Relaxed structures from a DFT study of Ru(chd) adsorbed on Al-terminated RuAl(100)

They can include metastable forms and reference structures, such as a clean host or a free molecule. Learned potentials proposed many of the starting structures, and made any amorphous part.

A slab (Al48C6H8Ru37), relaxed in rev-vdW-DF2 with the first 48 atoms held:
99
Lattice="10.7907 0 0 -4.1503 9.9606 0 0 0 27.5" pbc="T T F"
Al 0 0 6
Al 4.15 0.83 6
Al 8.3 1.66 6
Al 1.66 2.49 6
Al 5.81 3.32 6
Al -0.83 4.15 6
Al 3.32 4.98 6
Al 7.471 5.81 6
Al 0.83 6.64 6
Al 4.98 7.471 6
Al -1.66 8.3 6
Al 2.49 9.131 6
Ru 2.075 0.415 7.496
Ru 6.225 1.245 7.496
Ru -0.415 2.075 7.496
Ru 3.735 2.905 7.496
Ru 7.886 3.735 7.496
Ru 1.245 4.565 7.496
Ru 5.395 5.395 7.496
Ru -1.245 6.225 7.496
Ru 2.905 7.056 7.496
Ru 7.055 7.886 7.496
Ru 0.415 8.716 7.496
Ru 4.565 9.546 7.496
Al 0 0 8.993
Al 4.15 0.83 8.993
Al 8.3 1.66 8.993
Al 1.66 2.49 8.993
Al 5.81 3.32 8.993
Al -0.83 4.15 8.993
Al 3.32 4.98 8.993
Al 7.471 5.81 8.993
Al 0.83 6.64 8.993
Al 4.98 7.471 8.993
Al -1.66 8.3 8.993
Al 2.49 9.131 8.993
Ru 2.075 0.415 10.489
Ru 6.225 1.245 10.489
Ru -0.415 2.075 10.489
Ru 3.735 2.905 10.489
Ru 7.886 3.735 10.489
Ru 1.245 4.565 10.489
Ru 5.395 5.395 10.489
Ru -1.245 6.225 10.489
Ru 2.905 7.056 10.489
Ru 7.055 7.886 10.489
Ru 0.415 8.716 10.489
Ru 4.565 9.546 10.489
Al 10.787 0.002 11.977
Al 4.152 0.828 11.976
Al 8.302 1.655 11.978
Al 1.649 2.484 11.968
Al 5.809 3.316 11.97
Al -0.827 4.149 11.966
Al 3.324 4.984 11.961
Al 7.464 5.818 11.966
Al 0.825 6.651 11.972
Al 4.981 7.47 11.977
Al -1.654 8.306 11.975
Al 2.493 9.127 11.981
Ru 2.091 0.421 13.545
Ru 6.226 1.242 13.46
Ru 3.731 2.914 13.492
Ru 7.882 3.744 13.486
Ru 1.242 4.564 13.523
Ru -1.249 6.231 13.536
Ru 2.906 7.043 13.528
Ru 7.053 7.886 13.535
Ru -0.433 2.071 13.554
Ru 5.399 5.366 13.554
Ru 0.423 8.736 13.555
Ru 4.556 9.555 13.555
Al 0.011 0.005 14.798
Al 1.661 2.497 14.789
Al -0.846 4.151 14.789
Al 3.321 4.965 14.796
Al 7.469 5.795 14.796
Al 0.829 6.634 14.785
Al 4.984 7.45 14.787
Al -1.663 8.307 14.796
Al 4.138 0.89 14.89
Al 8.279 1.716 14.892
Al 5.826 3.252 14.873
Al 2.511 9.051 14.886
Ru 6.249 1.053 16.262
H 3.731 1.158 17.786
H 8.479 2.162 17.818
C 4.795 1.392 17.91
C 7.411 1.944 17.93
H 4.527 3.519 17.871
H 6.798 3.999 17.892
C 5.661 0.294 18.202
C 7.06 0.588 18.214
H 1.149 9.229 18.304
H 3.652 9.757 18.325
C 5.076 2.772 18.468
C 6.588 3.09 18.481
H 4.662 2.838 19.493
H 6.924 3.313 19.512

A slab (Al48C6H8Ru37), relaxed in rev-vdW-DF2 with the first 48 atoms held:
99
Lattice="10.7907 0 0 -4.1503 9.9606 0 0 0 27.5" pbc="T T F"
Al 0 0 6
Al 4.15 0.83 6
Al 8.3 1.66 6
Al 1.66 2.49 6
Al 5.81 3.32 6
Al -0.83 4.15 6
Al 3.32 4.98 6
Al 7.471 5.81 6
Al 0.83 6.64 6
Al 4.98 7.471 6
Al -1.66 8.3 6
Al 2.49 9.131 6
Ru 2.075 0.415 7.496
Ru 6.225 1.245 7.496
Ru -0.415 2.075 7.496
Ru 3.735 2.905 7.496
Ru 7.886 3.735 7.496
Ru 1.245 4.565 7.496
Ru 5.395 5.395 7.496
Ru -1.245 6.225 7.496
Ru 2.905 7.056 7.496
Ru 7.055 7.886 7.496
Ru 0.415 8.716 7.496
Ru 4.565 9.546 7.496
Al 0 0 8.993
Al 4.15 0.83 8.993
Al 8.3 1.66 8.993
Al 1.66 2.49 8.993
Al 5.81 3.32 8.993
Al -0.83 4.15 8.993
Al 3.32 4.98 8.993
Al 7.471 5.81 8.993
Al 0.83 6.64 8.993
Al 4.98 7.471 8.993
Al -1.66 8.3 8.993
Al 2.49 9.131 8.993
Ru 2.075 0.415 10.489
Ru 6.225 1.245 10.489
Ru -0.415 2.075 10.489
Ru 3.735 2.905 10.489
Ru 7.886 3.735 10.489
Ru 1.245 4.565 10.489
Ru 5.395 5.395 10.489
Ru -1.245 6.225 10.489
Ru 2.905 7.056 10.489
Ru 7.055 7.886 10.489
Ru 0.415 8.716 10.489
Ru 4.565 9.546 10.489
Al 0.001 0.01 11.976
Al 4.15 0.817 11.968
Al 8.314 1.66 11.973
Al 1.657 2.491 11.977
Al 5.812 3.324 11.961
Al -0.833 4.15 11.98
Al 3.317 4.978 11.97
Al 7.467 5.81 11.975
Al 0.826 6.639 11.977
Al 4.99 7.467 11.967
Al -1.658 8.3 11.975
Al 2.487 9.133 11.967
Ru 2.075 0.429 13.543
Ru 6.226 1.241 13.525
Ru 3.746 2.905 13.492
Ru 7.874 3.733 13.527
Ru 1.242 4.564 13.461
Ru -1.237 6.224 13.543
Ru 2.913 7.055 13.487
Ru 7.056 7.884 13.536
Ru 4.571 9.544 13.534
Ru -0.397 2.096 13.566
Ru 5.366 5.387 13.554
Ru 0.418 8.694 13.555
Al 0.006 -0.001 14.796
Al 4.157 0.831 14.788
Al 8.295 1.657 14.786
Al 5.798 3.315 14.796
Al 7.45 5.806 14.786
Al 4.964 7.463 14.796
Al -1.659 8.311 14.798
Al 2.497 9.114 14.79
Al 1.729 2.49 14.89
Al -0.915 4.155 14.886
Al 3.251 4.97 14.874
Al 0.884 6.63 14.893
Ru 1.064 4.477 16.261
H 2.001 2.09 17.729
C 1.871 3.17 17.876
H 3.968 3.619 17.851
H 3.666 5.92 17.919
H 1.377 6.9 17.871
C 1.524 5.818 17.961
C 0.548 3.616 18.179
C 0.362 5.032 18.232
H -0.299 2.932 18.263
H -0.631 5.466 18.36
C 3.079 3.877 18.453
C 2.879 5.408 18.499
H 3.276 3.486 19.469
H 2.982 5.777 19.538

A slab (Al48C6H8Ru37), relaxed in rev-vdW-DF2 with the first 48 atoms held:
99
Lattice="10.7907 0 0 -4.1503 9.9606 0 0 0 27.5" pbc="T T F"
Al 0 0 6
Al 4.15 0.83 6
Al 8.3 1.66 6
Al 1.66 2.49 6
Al 5.81 3.32 6
Al -0.83 4.15 6
Al 3.32 4.98 6
Al 7.471 5.81 6
Al 0.83 6.64 6
Al 4.98 7.471 6
Al -1.66 8.3 6
Al 2.49 9.131 6
Ru 2.075 0.415 7.496
Ru 6.225 1.245 7.496
Ru -0.415 2.075 7.496
Ru 3.735 2.905 7.496
Ru 7.886 3.735 7.496
Ru 1.245 4.565 7.496
Ru 5.395 5.395 7.496
Ru -1.245 6.225 7.496
Ru 2.905 7.056 7.496
Ru 7.055 7.886 7.496
Ru 0.415 8.716 7.496
Ru 4.565 9.546 7.496
Al 0 0 8.993
Al 4.15 0.83 8.993
Al 8.3 1.66 8.993
Al 1.66 2.49 8.993
Al 5.81 3.32 8.993
Al -0.83 4.15 8.993
Al 3.32 4.98 8.993
Al 7.471 5.81 8.993
Al 0.83 6.64 8.993
Al 4.98 7.471 8.993
Al -1.66 8.3 8.993
Al 2.49 9.131 8.993
Ru 2.075 0.415 10.489
Ru 6.225 1.245 10.489
Ru -0.415 2.075 10.489
Ru 3.735 2.905 10.489
Ru 7.886 3.735 10.489
Ru 1.245 4.565 10.489
Ru 5.395 5.395 10.489
Ru -1.245 6.225 10.489
Ru 2.905 7.056 10.489
Ru 7.055 7.886 10.489
Ru 0.415 8.716 10.489
Ru 4.565 9.546 10.489
Al 10.788 0.001 11.977
Al 4.152 0.834 11.961
Al 8.297 1.661 11.98
Al 1.656 2.488 11.97
Al 5.809 3.321 11.976
Al -0.835 4.149 11.978
Al 3.33 4.977 11.967
Al 7.473 5.809 11.976
Al 0.828 6.643 11.966
Al 4.982 7.479 11.975
Al -1.661 8.288 11.968
Al 2.503 9.13 11.972
Ru 2.085 0.415 13.492
Ru 6.214 1.242 13.527
Ru -0.418 2.075 13.461
Ru 1.254 4.566 13.486
Ru 5.397 5.394 13.536
Ru 2.912 7.054 13.535
Ru 7.056 7.902 13.545
Ru 0.415 8.712 13.524
Ru 3.707 2.897 13.554
Ru 7.896 3.732 13.55
Ru -1.242 6.206 13.554
Ru 4.582 9.563 13.559
Al 4.137 0.825 14.796
Al 5.79 3.316 14.787
Al 3.305 4.973 14.796
Al 7.471 5.822 14.798
Al 0.837 6.625 14.789
Al 4.987 7.47 14.796
Al -1.654 8.303 14.789
Al 2.484 9.128 14.786
Al 0.063 0.008 14.891
Al 8.218 1.655 14.886
Al 1.591 2.479 14.874
Al -0.772 4.148 14.893
Ru -0.601 2.01 16.262
H -0.364 4.469 17.843
H -3.75 9.638 17.764
C 0.238 0.754 17.898
H 2.321 1.264 17.871
C -0.185 3.393 17.945
H 1.953 3.557 17.906
C 9.693 1.165 18.192
C 9.466 2.576 18.222
H 8.866 0.459 18.284
H 8.46 2.984 18.339
C 1.424 1.505 18.467
C 1.18 3.03 18.492
H 1.63 1.133 19.489
H 1.27 3.415 19.526

A slab (Al48C6H8Ru37), relaxed in rev-vdW-DF2 with the first 48 atoms held:
99
Lattice="10.7907 0 0 -4.1503 9.9606 0 0 0 27.5" pbc="T T F"
Al 0 0 6
Al 4.15 0.83 6
Al 8.3 1.66 6
Al 1.66 2.49 6
Al 5.81 3.32 6
Al -0.83 4.15 6
Al 3.32 4.98 6
Al 7.471 5.81 6
Al 0.83 6.64 6
Al 4.98 7.471 6
Al -1.66 8.3 6
Al 2.49 9.131 6
Ru 2.075 0.415 7.496
Ru 6.225 1.245 7.496
Ru -0.415 2.075 7.496
Ru 3.735 2.905 7.496
Ru 7.886 3.735 7.496
Ru 1.245 4.565 7.496
Ru 5.395 5.395 7.496
Ru -1.245 6.225 7.496
Ru 2.905 7.056 7.496
Ru 7.055 7.886 7.496
Ru 0.415 8.716 7.496
Ru 4.565 9.546 7.496
Al 0 0 8.993
Al 4.15 0.83 8.993
Al 8.3 1.66 8.993
Al 1.66 2.49 8.993
Al 5.81 3.32 8.993
Al -0.83 4.15 8.993
Al 3.32 4.98 8.993
Al 7.471 5.81 8.993
Al 0.83 6.64 8.993
Al 4.98 7.471 8.993
Al -1.66 8.3 8.993
Al 2.49 9.131 8.993
Ru 2.075 0.415 10.489
Ru 6.225 1.245 10.489
Ru -0.415 2.075 10.489
Ru 3.735 2.905 10.489
Ru 7.886 3.735 10.489
Ru 1.245 4.565 10.489
Ru 5.395 5.395 10.489
Ru -1.245 6.225 10.489
Ru 2.905 7.056 10.489
Ru 7.055 7.886 10.489
Ru 0.415 8.716 10.489
Ru 4.565 9.546 10.489
Al 10.784 0 11.979
Al 4.161 0.827 11.966
Al 8.304 1.656 11.979
Al 1.658 2.493 11.966
Al 5.814 3.325 11.973
Al -0.833 4.14 11.967
Al 3.329 4.979 11.97
Al 7.468 5.812 11.976
Al 0.831 6.646 11.962
Al 4.976 7.474 11.981
Al -1.663 8.298 11.97
Al 2.493 9.131 11.978
Ru 2.086 0.416 13.486
Ru 6.228 1.243 13.534
Ru 3.743 2.903 13.537
Ru 7.884 3.756 13.548
Ru 1.244 4.563 13.522
Ru 5.409 5.405 13.541
Ru -1.238 6.226 13.493
Ru 2.893 7.051 13.529
Ru 7.052 7.887 13.46
Ru -0.412 2.062 13.551
Ru 0.388 8.708 13.555
Ru 4.582 9.537 13.568
Al 4.139 0.822 14.796
Al 8.301 1.674 14.798
Al 1.667 2.479 14.787
Al 5.818 3.32 14.796
Al -0.825 4.158 14.791
Al 3.313 4.977 14.784
Al 0.814 6.635 14.796
Al 2.471 9.125 14.789
Al 0.065 0.02 14.891
Al 7.516 5.836 14.892
Al 4.903 7.44 14.886
Al -1.729 8.287 14.873
Ru 6.858 7.883 16.262
H 0.21 0.474 17.743
H 8.048 5.734 17.862
H -0.977 7.491 17.911
C -3.662 9.383 17.884
H -1.548 9.741 17.856
C 7.785 6.793 17.956
C 6.416 7.094 18.228
C 6.065 8.479 18.186
H 5.025 8.8 18.274
H 5.654 6.322 18.351
C -1.896 7.673 18.495
C -2.276 9.17 18.457
H -1.661 7.364 19.532
H -2.236 9.601 19.475

A slab (Al48C6H8Ru37), relaxed in rev-vdW-DF2 with the first 48 atoms held:
99
Lattice="10.7907 0 0 -4.1503 9.9606 0 0 0 27.5" pbc="T T F"
Al 0 0 6
Al 4.15 0.83 6
Al 8.3 1.66 6
Al 1.66 2.49 6
Al 5.81 3.32 6
Al -0.83 4.15 6
Al 3.32 4.98 6
Al 7.471 5.81 6
Al 0.83 6.64 6
Al 4.98 7.471 6
Al -1.66 8.3 6
Al 2.49 9.131 6
Ru 2.075 0.415 7.496
Ru 6.225 1.245 7.496
Ru -0.415 2.075 7.496
Ru 3.735 2.905 7.496
Ru 7.886 3.735 7.496
Ru 1.245 4.565 7.496
Ru 5.395 5.395 7.496
Ru -1.245 6.225 7.496
Ru 2.905 7.056 7.496
Ru 7.055 7.886 7.496
Ru 0.415 8.716 7.496
Ru 4.565 9.546 7.496
Al 0 0 8.993
Al 4.15 0.83 8.993
Al 8.3 1.66 8.993
Al 1.66 2.49 8.993
Al 5.81 3.32 8.993
Al -0.83 4.15 8.993
Al 3.32 4.98 8.993
Al 7.471 5.81 8.993
Al 0.83 6.64 8.993
Al 4.98 7.471 8.993
Al -1.66 8.3 8.993
Al 2.49 9.131 8.993
Ru 2.075 0.415 10.489
Ru 6.225 1.245 10.489
Ru -0.415 2.075 10.489
Ru 3.735 2.905 10.489
Ru 7.886 3.735 10.489
Ru 1.245 4.565 10.489
Ru 5.395 5.395 10.489
Ru -1.245 6.225 10.489
Ru 2.905 7.056 10.489
Ru 7.055 7.886 10.489
Ru 0.415 8.716 10.489
Ru 4.565 9.546 10.489
Al 10.784 0 11.979
Al 4.16 0.827 11.966
Al 8.304 1.656 11.979
Al 1.658 2.493 11.966
Al 5.814 3.326 11.973
Al -0.833 4.139 11.968
Al 3.33 4.979 11.97
Al 7.468 5.812 11.976
Al 0.831 6.646 11.962
Al 4.976 7.473 11.981
Al -1.663 8.298 11.97
Al 2.492 9.131 11.978
Ru 2.086 0.416 13.486
Ru 6.228 1.243 13.534
Ru 3.743 2.903 13.537
Ru 7.884 3.755 13.548
Ru 1.244 4.562 13.522
Ru 5.409 5.407 13.544
Ru -1.238 6.226 13.493
Ru 2.893 7.051 13.528
Ru 7.052 7.887 13.46
Ru -0.412 2.062 13.552
Ru 0.387 8.708 13.555
Ru 4.581 9.538 13.565
Al 4.138 0.823 14.796
Al 8.301 1.674 14.798
Al 1.667 2.479 14.787
Al 5.818 3.32 14.796
Al -0.825 4.157 14.791
Al 3.313 4.977 14.784
Al 0.814 6.635 14.796
Al 2.471 9.126 14.788
Al 0.064 0.017 14.891
Al 7.519 5.834 14.892
Al 4.902 7.445 14.885
Al -1.729 8.288 14.873
Ru 6.859 7.874 16.262
H 0.252 0.456 17.754
H 8.017 5.696 17.853
H -0.981 7.427 17.906
C -3.637 9.36 17.891
H -1.517 9.685 17.864
C 7.771 6.76 17.951
C 6.407 7.08 18.225
C 6.077 8.47 18.19
H 5.633 6.319 18.343
H 5.042 8.807 18.281
C -1.896 7.62 18.493
C -2.254 9.122 18.462
H -1.664 7.303 19.528
H -2.206 9.549 19.482
